Relaxed crystal structures

NaSnS2 (R-3m), relaxed in r2SCAN+rVV10:
{"group": "R-3m", "cell": {"a": 3.853, "c": 20.177}, "sites": [["Na", "3a", 0, 0, 0], ["Sn", "3b", 0, 0, 0.5], ["S", "6c", 0, 0, 0.244]]}

BaSn2S2 (P-3m1), relaxed in r2SCAN:
{"group": "P-3m1", "cell": {"a": 4.812, "c": 8.711}, "sites": [["Sn", "2d", "1/3", "2/3", 0.0466], ["S", "2d", "1/3", "2/3", 0.3247], ["Ba", "1b", 0, 0, 0.5]]}

BaSnTeS (P4/nmm), relaxed in r2SCAN+rVV10:
{"group": "P4/nmm", "origin": 2, "cell": {"a": 4.496, "c": 12.843}, "sites": [["Sn", "2c", 0.25, 0.25, 0.1329], ["S", "2c", 0.25, 0.25, 0.3738], ["Ba", "2c", 0.25, 0.25, 0.6226], ["Te", "2c", 0.25, 0.25, 0.8877]]}

BaSnTeS (P4mm), relaxed in r2SCAN+rVV10:
{"group": "P4mm", "cell": {"a": 4.491, "c": 6.838}, "sites": [["Sn", "1a", 0, 0, 0.03], ["S", "1a", 0, 0, 0.41], ["Te", "1b", 0.5, 0.5, -0.0212], ["Ba", "1b", 0.5, 0.5, 0.4712]]}

KSn2S4 (R-3m), relaxed in r2SCAN+rVV10:
{"group": "R-3m", "cell": {"a": 7.499, "c": 23.158}, "sites": [["Sn", "3a", 0, 0, 0], ["Sn", "9e", 0.5, 0, 0], ["S", "18h", 0.8317, 0.1683, 0.0647], ["S", "6c", 0, 0, 0.3967], ["K", "6c", 0, 0, 0.166]]}

K2Sn3S6 (C2/m), relaxed in r2SCAN+rVV10:
{"group": "C2/m", "cell": {"a": 6.644, "b": 11.671, "c": 7.738, "beta": 105.09}, "sites": [["Sn", "2a", 0, 0, 0], ["Sn", "4g", 0, 0.3334, 0], ["K", "4h", 0, 0.1546, 0.5], ["S", "4i", 0.6885, 0, 0.1992], ["S", "8j", 0.2401, 0.1843, 0.1971]]}

Cs2Sn3S6 (C2/m), relaxed in r2SCAN:
{"group": "C2/m", "cell": {"a": 6.734, "b": 11.783, "c": 8.533, "beta": 103.45}, "sites": [["Sn", "2a", 0, 0, 0], ["Sn", "4g", 0, 0.3339, 0], ["Cs", "4h", 0, 0.1591, 0.5], ["S", "4i", 0.6811, 0, 0.1788], ["S", "8j", 0.2336, 0.1842, 0.1755]]}
